Relaxed point defects in Mg2SiO4 (Pnma)

Each is one defect in a periodic cell, named by the atoms that it adds and removes. Nearby atoms may have rearranged, and its site needn't be the most stable one. Unless it was free, the lattice is the bulk crystal's, which may come from another functional.

One O vacancy (Mg32O63Si16), relaxed in r2SCANh:
111
Lattice="0 -5.9592 -9.481 0 5.9592 -9.481 10.1571 5.9592 0" pbc="T T T"
Mg 10.154 5.959 -18.956
Mg 2.199 1.49 -16.612
Mg 5.109 3.012 -16.587
Mg 7.894 4.472 -16.541
O 0.524 1.49 -15.518
O 6.008 4.479 -15.47
O 8.491 6.153 -15.52
O 0.928 -1.489 -15.323
O 3.428 0.2 -15.331
O 5.62 1.49 -15.32
O 3.428 2.779 -15.331
Si 4.127 1.49 -14.604
Mg 2.809 4.478 -14.258
Mg 7.349 1.49 -14.178
Mg 10.144 5.955 -14.207
Si 6.026 4.478 -13.856
O 6.724 3.171 -13.165
O 4.529 4.472 -13.164
O 6.734 5.764 -13.145
O 9.223 7.449 -13.101
O 4.147 1.49 -12.994
O 1.66 -2.789 -12.897
O 1.657 -0.197 -12.91
O 1.657 3.177 -12.91
O 9.616 4.466 -12.893
Si 0.958 -1.493 -12.195
Si 0.958 4.473 -12.195
Mg 5.072 -0.001 -11.853
Mg 2.263 1.49 -11.893
Mg 5.072 2.981 -11.853
Mg 7.888 4.472 -11.802
Mg 5.061 5.976 -11.806
Si 9.205 1.49 -11.493
Si 9.203 7.449 -11.489
O 0.539 -4.469 -10.787
O 8.499 0.195 -10.786
O 0.544 1.49 -10.795
O 8.499 2.784 -10.786
O 8.505 6.152 -10.782
O 8.505 8.746 -10.782
O 6.01 -1.48 -10.735
O 6.01 4.46 -10.735
O 0.93 -1.489 -10.583
O 0.93 4.469 -10.583
O 3.437 -3.184 -10.506
O 3.421 0.195 -10.542
O 5.617 1.49 -10.538
O 3.421 2.784 -10.542
O 3.437 6.163 -10.506
O 5.629 7.449 -10.509
Si 4.123 1.49 -9.833
Si 4.144 7.449 -9.673
Mg 2.819 -1.506 -9.524
Mg 0.003 0 -9.475
Mg 0.003 2.98 -9.475
Mg 10.154 2.98 -9.475
Mg 2.819 4.486 -9.524
Mg 7.343 1.49 -9.442
Mg 7.337 7.449 -9.438
Si 6.036 -1.481 -9.126
Si 6.036 4.46 -9.126
O 4.541 -1.485 -8.418
O 6.734 -0.186 -8.415
O 9.226 1.49 -8.358
O 6.734 3.165 -8.415
O 4.541 4.465 -8.418
O 6.744 5.751 -8.41
O 9.23 7.449 -8.364
O 6.744 9.147 -8.41
O 1.648 -2.792 -8.156
O 1.659 -0.199 -8.163
O 4.149 1.49 -8.221
O 1.659 3.178 -8.163
O 9.615 4.469 -8.155
O 1.648 5.771 -8.156
O 9.615 10.429 -8.155
Si 0.953 -1.489 -7.454
Si 0.953 4.468 -7.454
Mg 5.08 0.009 -7.103
Mg 2.269 1.49 -7.147
Mg 5.08 2.971 -7.103
Mg 7.894 4.467 -7.06
Mg 5.109 5.927 -7.106
Si 9.205 7.449 -6.753
Si 9.187 1.49 -6.747
O 0.544 1.49 -6.053
O 8.491 2.786 -6.039
O 6.008 4.46 -5.989
O 8.502 6.155 -6.044
O 8.502 8.743 -6.044
O 0.928 -1.491 -5.842
O 3.421 0.196 -5.795
O 5.618 1.49 -5.781
O 3.421 2.783 -5.795
Si 4.121 1.49 -5.079
Mg 2.809 4.461 -4.777
Mg 0.007 0.005 -4.728
Mg 7.335 1.49 -4.677
Mg 0.007 2.975 -4.728
Mg 10.144 2.984 -4.726
Si 6.026 4.461 -4.375
O 6.734 3.175 -3.664
O 4.529 4.467 -3.683
O 6.724 5.768 -3.684
O 9.226 7.449 -3.624
O 4.149 1.49 -3.471
O 1.66 -0.191 -3.416
O 9.616 4.473 -3.412
Mg 2.302 1.49 -2.348
Mg 5.061 2.963 -2.325
Mg 7.888 4.467 -2.321
